Relaxed structures from a DFT study of these cases:
- an O vacancy with added 2 H near the interface of amorphous HfO2 on amorphous In3GaZn2O8
- an O vacancy near the interface of amorphous HfO2 on amorphous In3GaZn2O8

They can include metastable forms and reference structures, such as a clean host or a free molecule. Learned potentials proposed many of the starting structures, and made any amorphous part.

A periodic cell (Ga10H2Hf40In30O159Zn20, charge +4), relaxed in HSE06:
261
Lattice="11 0 0 0 11 0 0 0 26.6804" pbc="T T T"
O 4.401 5.802 0.345
In 1.738 9.251 0.277
O 5.081 0.014 0.529
Ga 0.848 4.075 0.748
O 3.499 8.301 0.735
In 9.668 1.817 0.937
O 10.525 5.39 0.908
Zn 5.064 1.86 1.115
O 0.442 7.781 1.128
O 7.06 5.323 1.412
Zn 6.931 7.404 1.417
O 7.449 9.682 1.481
O 8.888 7.369 1.592
In 9.64 9.407 1.783
In 1.921 0.94 1.948
O 0.628 2.59 1.913
O 1.971 5.082 1.933
O 0.723 10.211 1.913
In 4.854 9.536 1.975
In 3.665 6.549 2.101
Zn 7.231 0.411 2.32
Zn 5.902 4.138 2.343
In 8.92 5.267 2.326
Ga 0.756 6.453 2.406
O 9.269 0.414 2.452
O 3.58 2.138 2.471
O 6.464 2.29 2.459
O 5.395 7.645 2.747
O 9.211 3.215 2.758
O 3.121 10.411 2.967
Zn 3.03 3.83 3.225
O 2.129 7.336 3.324
O 4.616 5.05 3.426
O 5.754 10.715 3.571
O 10.52 5.95 3.651
In 1.544 9.239 3.705
Zn 4.196 0.854 3.901
Zn 7.768 2.483 3.876
O 10.287 9.109 3.904
In 0.012 3.353 3.98
O 7.942 5.641 4.221
O 0.685 1.287 4.335
In 9.957 0.138 4.475
In 5.776 6.599 4.588
In 9.237 7.396 4.599
O 1.837 4.023 4.702
O 8.009 0.693 4.826
O 7.287 8.1 4.861
In 6.602 9.918 5.296
O 3.524 1.262 5.615
O 7.041 3.131 5.585
O 9.803 3.673 5.656
O 3.846 6.984 5.71
Ga 8.098 4.659 5.806
O 1.838 9.38 5.795
In 2.553 5.363 6.074
In 1.564 0.974 6.243
O 6.346 5.554 6.267
O 10.61 0.001 6.527
O 9.919 7.786 6.527
O 4.794 9.707 6.514
Ga 3.342 8.527 6.567
In 7.614 1.437 6.748
Zn 5.445 3.639 6.707
Zn 0.219 9.142 6.923
Ga 4.326 0.429 7.072
O 7.493 10.384 7.126
O 3.738 4.25 7.309
O 5.635 1.654 7.447
O 0.999 5.528 7.425
O 8.786 5.168 7.548
In 10.676 3.931 7.584
O 0.799 2.168 7.906
Ga 9.162 6.946 7.917
O 2.751 0.255 8.004
Zn 6.201 6.195 8.017
O 8.921 2.239 8.082
O 2.775 8.111 8.301
In 10.247 0.621 8.525
O 6.166 4.186 8.602
O 7.548 7.508 8.654
Zn 1.4 6.704 8.931
In 6.997 9.535 8.936
O 0.296 9.723 8.9
Zn 2.13 1.939 9.322
In 8.05 3.804 9.272
In 4.176 4.512 9.323
O 10.395 7.059 9.327
Zn 5.645 1.746 9.445
In 2.392 9.788 9.553
O 5.517 10.82 9.61
O 5.205 6.47 9.694
O 8.833 10.215 9.72
O 10.065 4.255 9.811
O 3.937 2.534 9.878
O 2.607 5.614 10.184
Ga 10.177 8.851 10.194
O 10.251 1.28 10.504
O 7.162 2.355 10.534
O 2.215 0.488 10.73
Ga 9.735 5.904 10.813
In 3.673 7.336 10.808
O 1.562 7.983 10.806
O 7.902 5.186 11.032
In 6.854 6.973 11.014
O 6.607 8.982 11.093
In 8.328 0.77 11.162
O 1.563 2.969 11.176
O 3.723 9.318 11.24
O 9.006 7.62 11.267
Ga 5.285 10.247 11.423
In 10.561 3.045 11.621
Zn 0.597 0.301 11.66
In 3.507 1.913 11.893
O 10.667 9.589 11.911
In 1.992 4.787 12.037
Zn 7.313 3.622 12.224
O 3.917 4.005 12.244
O 10.804 5.274 12.203
O 5.423 0.953 12.275
O 5.078 6.765 12.451
O 8.813 2.541 12.664
In 1.183 8.323 12.803
O 7.989 10.729 12.918
In 8.953 8.79 13.017
O 0.008 1.252 13.181
Ga 4.85 5.129 13.281
O 2.151 6.447 13.444
O 2.698 1.047 13.628
O 5.147 9.883 13.643
O 6.369 4.222 13.754
O 1.082 3.854 13.949
O 10.535 7.603 13.895
O 7.516 7.652 13.881
Zn 5.673 8.059 13.86
Zn 9.287 1.071 13.995
Hf 6.272 0.434 14.213
Hf 0.147 5.708 14.305
Zn 3.365 10.349 14.323
H 9.996 3.116 14.521
Hf 1.238 1.953 14.642
O 2.18 8.797 14.623
O 4.239 5.325 15.04
O 5.156 1.943 15.102
O 9.456 5.287 15.249
O 8.057 0.461 15.314
O 10.165 2.58 15.31
Zn 7.991 6.646 15.385
Hf 3.049 7.002 15.366
O 4.821 7.987 15.64
O 0.434 0.098 15.707
Hf 5.72 3.887 15.752
O 1.31 6.049 15.967
H 10.569 0.168 16.149
O 2.407 2.358 16.245
O 5.85 10.782 16.189
O 3.101 10.713 16.286
O 7.369 2.763 16.388
O 6.945 5.343 16.449
Hf 9.044 3.845 16.654
Hf 1.485 9.684 16.842
Hf 4.325 1.219 16.89
O 7.644 7.899 16.979
Hf 5.795 8.93 17.164
Hf 7.753 0.867 17.26
O 4.607 3.392 17.338
O 2.537 7.869 17.297
O 10.798 8.207 17.392
O 0.119 4.15 17.552
O 9.499 10.715 17.635
Hf 2.009 3.318 17.917
Hf 0.875 6.534 17.94
O 9.244 2.16 18.116
O 5.939 1.267 18.323
O 8.734 4.856 18.264
Hf 9.034 8.797 18.326
Hf 7.048 6.086 18.386
O 5.35 7.402 18.443
O 4.521 9.886 18.514
O 7.234 10.014 18.453
O 1.321 10.635 18.545
O 3.347 1.877 18.697
O 2.259 5.153 18.784
O 0.868 2.134 19.08
Hf 10.482 0.573 19.262
O 6.014 4.793 19.313
Hf 5.239 3.001 19.485
Hf 10.141 3.713 19.477
O 8.364 7.232 19.502
Hf 3.735 8.161 19.524
O 10.76 5.878 19.576
O 1.583 7.672 19.714
O 10.065 9.486 19.943
Hf 5.923 10.724 20.023
Hf 2.52 0.689 20.157
O 6.841 2.436 20.496
O 4.532 1.033 20.736
O 9.839 1.958 20.66
O 8.762 4.503 20.729
O 3.674 6.554 20.741
Hf 1.599 5.739 20.769
O 2.727 9.715 20.77
O 5.091 9.044 20.919
O 0.629 0.193 21.016
O 0.545 3.963 21.044
O 4.326 3.699 21.187
Hf 9.329 6.353 21.182
Hf 0.719 9.079 21.226
O 7.383 10.623 21.317
O 2.302 1.924 21.753
O 0.168 6.98 21.885
Hf 7.519 3.479 21.991
Hf 0.298 2.117 22.137
O 8.07 7.618 22.1
Hf 4.459 5.492 22.331
O 6.469 5.212 22.391
O 2.299 5.62 22.628
Hf 4.18 2.154 22.694
Hf 3.919 9.15 22.657
Hf 8.234 9.534 22.66
O 1.983 8.567 22.835
O 10.255 9.399 22.774
O 4.24 0.043 23.132
O 8.922 5.388 23.073
O 6.236 2.349 23.236
O 8.968 2.615 23.233
O 4.829 7.393 23.295
O 0.618 0.677 23.723
O 4.092 4.032 23.689
O 0.474 3.252 23.824
Hf 7.314 6.6 23.825
Hf 1.389 6.887 23.897
O 8.661 10.92 24.216
O 7.32 8.657 24.263
Hf 9.764 4.217 24.549
O 3.238 1.815 24.577
Hf 7.583 1.69 24.657
Hf 10.536 10.246 24.701
O 6.17 0.205 24.939
O 10.967 5.913 24.927
O 3.765 9.209 24.857
O 5.786 5.813 24.988
O 2.845 6.322 25.098
Hf 4.162 0.121 25.287
Hf 1.211 1.897 25.275
O 0.618 8.509 25.25
O 8.056 3.517 25.425
O 8.45 6.251 25.491
Hf 4.539 7.408 25.614
Hf 3.871 4.359 25.654
Hf 7.326 9.91 26.089
O 10.89 0.557 26.192
O 10.617 3.116 26.201
O 9.326 9.158 26.217
O 2.187 3.506 26.289
Zn 6.802 4.691 26.289
Hf 10.056 7.115 26.381
O 2.414 0.301 26.526
O 5.281 3.229 26.476
O 8.001 0.968 26.596
O 6.086 8.315 26.555

A periodic cell (Ga10H2Hf40In30O159Zn20, charge +4), relaxed in HSE06:
261
Lattice="11 0 0 0 11 0 0 0 26.6804" pbc="T T T"
O 4.401 5.79 0.334
In 1.737 9.244 0.275
O 5.084 -0.001 0.52
Ga 0.846 4.066 0.736
O 3.503 8.296 0.723
In 9.664 1.808 0.932
O 10.519 5.379 0.896
Zn 5.072 1.849 1.11
O 0.443 7.768 1.114
O 7.054 5.312 1.408
Zn 6.928 7.397 1.416
O 7.448 9.678 1.479
O 8.886 7.362 1.578
In 9.64 9.399 1.781
O 0.627 2.58 1.903
O 1.967 5.073 1.924
O 0.724 10.196 1.913
In 1.919 0.928 1.95
In 4.848 9.533 1.98
In 3.663 6.539 2.087
In 8.917 5.258 2.318
Zn 7.23 0.391 2.352
Zn 5.91 4.129 2.362
Ga 0.755 6.446 2.399
O 9.268 0.407 2.454
O 3.582 2.123 2.467
O 6.465 2.279 2.462
O 5.389 7.637 2.741
O 9.207 3.205 2.751
O 3.115 10.4 2.977
Zn 3.028 3.818 3.213
O 2.13 7.329 3.313
O 4.608 5.045 3.423
O 10.514 5.947 3.641
O 5.747 10.701 3.586
In 1.544 9.227 3.723
Zn 4.189 0.845 3.913
Zn 7.77 2.473 3.885
O 10.286 9.101 3.904
In 0.009 3.341 3.971
O 7.93 5.633 4.211
O 0.687 1.277 4.332
In 9.953 0.132 4.48
In 5.762 6.597 4.589
In 9.226 7.387 4.596
O 1.836 4.008 4.693
O 8.001 0.677 4.835
O 7.276 8.093 4.859
In 6.592 9.906 5.324
O 3.518 1.26 5.627
O 7.028 3.114 5.591
O 9.788 3.659 5.637
O 3.839 6.978 5.737
Ga 8.077 4.651 5.799
O 1.827 9.342 5.82
In 2.562 5.341 6.069
In 1.551 0.993 6.257
O 6.325 5.539 6.259
O 10.598 0.016 6.531
O 9.893 7.788 6.521
O 4.777 9.704 6.522
Ga 3.336 8.516 6.606
Zn 5.432 3.618 6.732
In 7.607 1.425 6.761
Zn 0.18 9.152 6.913
Ga 4.319 0.426 7.088
O 7.485 10.375 7.155
O 3.724 4.239 7.335
O 0.995 5.521 7.396
O 5.632 1.639 7.48
O 8.77 5.169 7.528
In 10.659 3.932 7.56
O 0.784 2.178 7.914
Ga 9.139 6.953 7.917
O 2.735 0.265 8.007
Zn 6.204 6.185 8.011
O 8.922 2.235 8.085
O 2.805 8.113 8.375
In 10.222 0.604 8.56
O 6.158 4.179 8.601
O 7.534 7.501 8.669
Zn 1.367 6.704 8.893
O 0.29 9.737 8.875
In 7.027 9.547 8.991
Zn 2.113 1.968 9.331
In 8.035 3.795 9.258
O 10.388 7.026 9.296
In 4.17 4.502 9.352
Zn 5.624 1.704 9.497
In 2.349 9.837 9.56
O 5.455 10.779 9.632
O 5.215 6.426 9.692
O 10.051 4.275 9.774
O 8.86 10.225 9.775
O 3.924 2.529 9.895
O 2.587 5.694 10.188
Ga 10.369 8.824 10.293
O 10.281 1.284 10.543
O 7.171 2.335 10.539
O 2.178 0.524 10.744
In 3.698 7.369 10.718
Ga 9.739 5.938 10.795
O 1.302 8.094 10.796
O 7.924 5.194 11.025
In 6.871 6.959 11.031
O 6.531 8.936 11.063
In 8.365 0.759 11.222
O 1.55 3.031 11.16
O 9.082 7.67 11.286
O 3.616 9.291 11.283
In 10.525 3.099 11.526
Ga 5.228 10.215 11.454
Zn 0.622 0.428 11.817
In 3.449 1.914 11.935
In 2.001 4.834 12.034
O 10.666 9.733 12.049
Zn 7.296 3.605 12.196
O 3.917 4.007 12.196
O 10.778 5.276 12.201
O 5.361 0.95 12.281
O 5.067 6.744 12.425
O 8.809 2.533 12.633
In 1.193 8.409 12.84
O 7.893 10.699 12.914
In 8.942 8.85 13.041
O 0.138 1.546 13.3
Ga 4.855 5.107 13.252
O 2.129 6.491 13.419
O 5.179 9.817 13.549
O 2.657 0.871 13.599
H 0.603 3.233 13.678
O 6.389 4.233 13.731
O 7.539 7.595 13.83
Zn 5.695 7.999 13.848
O 10.527 7.663 13.919
O 1.176 3.962 13.969
Hf 6.285 0.406 14.169
Zn 9.358 1.503 14.203
Hf 0.095 5.794 14.276
Zn 3.454 10.238 14.304
O 2.215 8.761 14.681
Hf 1.283 1.372 15.01
O 4.216 5.274 14.997
O 5.214 1.947 15.091
O 9.443 5.247 15.214
O 8.05 0.549 15.294
Hf 3.062 6.932 15.346
Zn 7.961 6.599 15.37
O 10.509 2.32 15.648
O 4.811 7.968 15.614
O 0.244 10.632 15.629
Hf 5.793 3.9 15.74
O 1.272 6.071 15.941
O 5.735 10.707 16.085
H 10.415 10.771 16.146
O 2.449 2.485 16.196
O 2.834 10.936 16.155
O 7.516 2.862 16.338
O 6.732 5.512 16.429
Hf 9.356 3.709 16.546
Hf 4.34 1.231 16.834
O 7.701 7.921 16.935
Hf 1.495 9.526 16.889
Hf 5.828 8.89 17.132
Hf 7.804 0.93 17.252
O 4.67 3.357 17.32
O 2.581 7.8 17.312
O 10.836 8.187 17.417
O 0.198 4.212 17.6
O 9.505 10.714 17.607
Hf 2.064 3.322 17.925
Hf 0.867 6.457 17.946
O 8.77 4.811 18.108
O 9.251 2.134 18.2
O 5.972 1.259 18.253
Hf 9.037 8.793 18.311
Hf 7.106 6.024 18.359
O 5.394 7.405 18.445
O 4.489 9.878 18.43
O 7.238 10.017 18.409
O 1.32 10.604 18.518
O 3.37 1.852 18.657
O 2.301 5.157 18.791
O 0.891 2.114 19.042
Hf 10.492 0.572 19.255
O 6.047 4.765 19.306
Hf 5.272 2.977 19.465
Hf 10.118 3.718 19.477
O 8.396 7.223 19.476
Hf 3.758 8.131 19.492
O 10.752 5.864 19.585
O 1.584 7.653 19.707
O 10.068 9.496 19.932
Hf 5.936 10.701 19.981
Hf 2.537 0.664 20.12
O 6.867 2.401 20.474
O 4.551 1.014 20.693
O 9.867 1.961 20.678
O 8.717 4.524 20.668
O 3.683 6.547 20.739
O 2.74 9.696 20.742
Hf 1.606 5.74 20.776
O 5.101 9.038 20.874
O 0.653 0.184 20.997
O 0.552 3.96 21.029
O 4.354 3.682 21.169
Hf 9.33 6.355 21.178
Hf 0.729 9.071 21.206
O 7.383 10.604 21.285
O 2.327 1.913 21.714
O 0.173 6.975 21.883
Hf 7.525 3.466 21.973
Hf 0.335 2.112 22.123
O 8.066 7.617 22.085
Hf 4.47 5.476 22.32
O 6.476 5.197 22.385
O 2.307 5.614 22.627
Hf 3.932 9.135 22.63
Hf 8.237 9.533 22.646
Hf 4.192 2.137 22.676
O 1.994 8.562 22.817
O 10.258 9.393 22.759
O 8.926 5.372 23.045
O 4.251 0.028 23.107
O 6.242 2.34 23.213
O 8.956 2.619 23.23
O 4.854 7.384 23.273
O 0.628 0.668 23.712
O 4.093 4.014 23.674
O 0.475 3.242 23.814
Hf 7.311 6.596 23.811
Hf 1.393 6.889 23.893
O 7.328 8.655 24.25
O 8.664 10.921 24.198
Hf 9.761 4.212 24.542
Hf 7.584 1.688 24.65
O 3.238 1.796 24.555
Hf 10.537 10.241 24.688
O 3.776 9.196 24.834
O 6.171 0.201 24.929
O 10.97 5.908 24.916
O 5.786 5.802 24.977
O 2.851 6.318 25.085
O 0.622 8.506 25.239
Hf 4.164 0.108 25.274
Hf 1.214 1.886 25.269
O 8.058 3.511 25.425
O 8.456 6.237 25.466
Hf 3.875 4.348 25.641
Hf 4.544 7.401 25.606
Hf 7.325 9.907 26.086
O 10.893 0.547 26.183
O 10.617 3.106 26.19
O 9.326 9.153 26.208
O 2.189 3.497 26.278
Zn 6.796 4.679 26.287
Hf 10.053 7.108 26.371
O 2.418 0.291 26.52
O 5.28 3.208 26.455
O 6.096 8.301 26.542
O 8.007 0.959 26.582

A periodic cell (Ga10H2Hf40In30O159Zn20, charge +3, net moment 1 μB), relaxed in HSE06:
261
Lattice="11 0 0 0 11 0 0 0 26.6804" pbc="T T T"
O 4.401 5.79 0.341
In 1.748 9.25 0.285
O 5.104 0.004 0.519
O 3.51 8.294 0.73
Ga 0.844 4.075 0.75
In 9.66 1.818 0.937
O 10.518 5.382 0.891
Zn 5.089 1.857 1.12
O 0.452 7.762 1.112
O 7.06 5.308 1.409
Zn 6.93 7.394 1.431
O 7.464 9.684 1.482
O 8.887 7.357 1.56
In 9.649 9.393 1.789
O 0.632 2.586 1.903
O 1.971 5.075 1.94
O 0.735 10.189 1.918
In 1.915 0.931 1.984
In 4.86 9.53 1.976
In 3.68 6.538 2.106
In 8.925 5.26 2.328
Zn 7.256 0.399 2.36
O 9.291 0.404 2.447
Zn 5.941 4.132 2.404
Ga 0.766 6.455 2.411
O 3.594 2.127 2.464
O 6.482 2.283 2.469
O 9.217 3.206 2.736
O 5.403 7.637 2.756
O 3.135 10.404 2.977
Zn 3.044 3.819 3.226
O 2.144 7.338 3.31
O 4.622 5.043 3.435
O 10.52 5.944 3.644
O 5.766 10.703 3.565
In 1.563 9.233 3.735
Zn 4.219 0.855 3.904
Zn 7.799 2.481 3.897
O 10.293 9.084 3.901
In 0.03 3.329 3.974
O 7.928 5.613 4.225
O 0.737 1.251 4.301
In 9.982 0.122 4.475
In 5.773 6.579 4.624
In 9.241 7.375 4.627
O 1.863 3.975 4.716
O 8.031 0.682 4.821
O 7.288 8.072 4.878
In 6.616 9.905 5.288
O 3.581 1.259 5.631
O 7.029 3.102 5.603
O 9.784 3.62 5.618
O 3.854 6.935 5.731
Ga 8.084 4.637 5.825
O 1.874 9.335 5.824
In 2.601 5.278 6.12
In 1.604 0.974 6.237
O 6.338 5.511 6.305
O 9.916 7.785 6.547
O 4.819 9.672 6.525
O 10.65 10.993 6.508
Ga 3.374 8.479 6.601
In 7.657 1.429 6.762
Zn 5.471 3.586 6.801
Zn 0.235 9.128 6.925
Ga 4.376 0.404 7.086
O 7.515 10.372 7.109
O 3.785 4.235 7.423
O 1.001 5.45 7.406
O 5.684 1.616 7.517
O 8.797 5.142 7.54
In 10.629 3.877 7.565
O 0.829 2.152 7.908
Ga 9.179 6.907 7.93
O 2.791 0.259 8.002
O 8.982 2.245 8.078
Zn 6.238 6.12 8.07
O 2.84 8.062 8.365
In 10.293 0.59 8.522
O 6.23 4.152 8.726
O 7.564 7.448 8.717
Zn 1.43 6.635 8.874
In 7.014 9.478 8.881
O 0.393 9.722 8.873
Zn 2.184 1.933 9.303
O 10.449 6.976 9.296
Zn 5.681 1.601 9.536
In 8.046 3.658 9.456
In 4.232 4.466 9.454
In 2.446 9.805 9.542
O 8.941 10.036 9.594
O 5.435 10.653 9.584
O 5.244 6.45 9.75
O 10.027 4.232 9.839
O 3.994 2.467 9.912
O 2.602 5.633 10.222
Ga 10.441 8.76 10.246
O 10.217 1.22 10.523
O 7.31 2.026 10.53
O 2.215 0.485 10.733
Ga 9.784 5.919 10.806
In 3.666 7.319 10.792
O 1.367 8.06 10.817
In 6.902 7.015 11.027
In 8.383 0.364 11.08
O 1.593 2.991 11.147
O 7.99 5.256 11.25
O 6.719 9.051 11.19
O 9.145 7.655 11.282
O 3.678 9.262 11.307
Ga 5.261 10.192 11.451
In 10.566 3.016 11.553
Zn 0.637 0.341 11.744
In 3.479 1.894 11.923
H 7.913 2.645 12.041
O 10.651 9.684 12.013
In 2.017 4.772 12.085
O 3.964 4.004 12.215
O 10.784 5.216 12.228
O 5.358 0.905 12.276
O 5.066 6.771 12.466
O 8.633 2.851 12.689
In 1.163 8.371 12.855
O 8.035 10.777 13.009
O 10.906 1.494 13.083
In 8.955 8.787 13.054
Zn 8.1 4.703 13.181
Ga 4.882 5.119 13.28
O 2.093 6.471 13.437
O 2.567 0.99 13.601
O 5.159 9.868 13.677
O 7.525 7.513 13.807
O 6.4 4.361 13.931
O 10.516 7.587 13.939
Zn 5.683 8.04 13.876
O 1.188 3.917 13.997
Zn 9.245 1.355 14.06
Hf 6.243 0.473 14.212
Hf 0.139 5.694 14.292
Zn 3.347 10.364 14.311
Hf 1.138 2.022 14.673
O 2.193 8.79 14.65
O 9.256 5.15 14.943
O 4.144 5.299 15.012
O 5.147 1.983 15.14
O 7.993 0.635 15.318
Hf 3.039 6.998 15.372
O 10.284 2.422 15.465
Zn 7.899 6.675 15.467
O 0.428 10.955 15.582
O 4.822 7.969 15.659
Hf 5.675 3.966 15.854
H 10.58 0.124 16.026
O 1.248 6.093 15.964
O 2.387 2.306 16.247
O 5.848 10.79 16.192
O 3.118 10.684 16.29
O 7.378 2.908 16.453
Hf 9.225 3.72 16.541
O 6.67 5.567 16.499
Hf 1.476 9.682 16.832
Hf 4.291 1.207 16.882
O 7.675 7.991 16.955
Hf 5.79 8.943 17.172
Hf 7.729 0.931 17.272
O 2.54 7.859 17.31
O 4.464 3.453 17.387
O 10.803 8.241 17.41
O 0.173 4.175 17.523
O 9.474 10.773 17.633
Hf 2.079 3.332 17.907
Hf 0.871 6.553 17.944
O 8.803 4.964 18.038
O 9.23 2.208 18.16
O 5.916 1.311 18.305
Hf 9.037 8.851 18.33
Hf 7.086 6.077 18.418
O 5.387 7.445 18.494
O 4.518 9.911 18.524
O 7.224 10.061 18.471
O 1.302 10.681 18.521
O 3.341 1.846 18.701
O 2.252 5.179 18.799
O 0.879 2.19 19.085
Hf 10.483 0.627 19.247
O 6.045 4.764 19.303
Hf 10.14 3.768 19.433
Hf 5.223 3 19.501
O 8.39 7.282 19.507
Hf 3.742 8.181 19.529
O 10.754 5.899 19.568
O 1.577 7.696 19.725
O 10.068 9.54 19.943
Hf 5.921 10.746 20.034
Hf 2.505 0.705 20.169
O 6.831 2.416 20.502
O 8.676 4.559 20.593
O 4.524 1.054 20.747
O 9.831 2.015 20.655
O 3.676 6.575 20.748
Hf 1.595 5.764 20.77
O 2.716 9.737 20.771
O 5.085 9.071 20.932
O 0.617 0.228 21.015
O 0.495 4.013 21.057
O 4.309 3.717 21.183
Hf 9.331 6.361 21.169
Hf 0.709 9.104 21.223
O 7.367 10.625 21.342
O 2.293 1.957 21.757
O 0.164 7.001 21.881
Hf 7.551 3.487 21.967
Hf 0.283 2.151 22.135
O 8.079 7.613 22.108
Hf 4.457 5.505 22.332
O 6.465 5.206 22.382
O 2.298 5.632 22.626
Hf 4.177 2.168 22.697
Hf 3.916 9.161 22.665
Hf 8.229 9.531 22.673
O 1.981 8.584 22.834
O 10.252 9.406 22.774
O 8.916 5.335 23.012
O 4.223 0.058 23.135
O 6.244 2.371 23.214
O 8.978 2.61 23.223
O 4.832 7.397 23.294
O 0.607 0.692 23.721
O 4.089 4.043 23.687
O 0.474 3.267 23.829
Hf 7.315 6.586 23.815
Hf 1.394 6.902 23.897
O 8.659 10.918 24.216
O 7.315 8.645 24.267
Hf 7.58 1.692 24.641
O 3.237 1.829 24.581
Hf 9.758 4.23 24.555
Hf 10.537 10.251 24.704
O 6.169 0.207 24.922
O 10.973 5.92 24.911
O 3.781 9.214 24.858
O 5.795 5.814 24.989
O 2.849 6.332 25.093
O 0.625 8.517 25.249
Hf 4.162 0.132 25.292
Hf 1.205 1.9 25.277
O 8.046 3.518 25.409
O 8.482 6.214 25.442
Hf 4.548 7.408 25.618
Hf 3.867 4.351 25.654
Hf 7.321 9.919 26.098
O 10.893 0.554 26.195
O 10.607 3.112 26.193
O 9.322 9.153 26.207
O 2.176 3.517 26.283
Zn 6.782 4.664 26.297
O 5.276 3.199 26.443
Hf 10.059 7.116 26.375
O 2.42 0.302 26.53
O 8 0.972 26.581
O 6.095 8.309 26.562
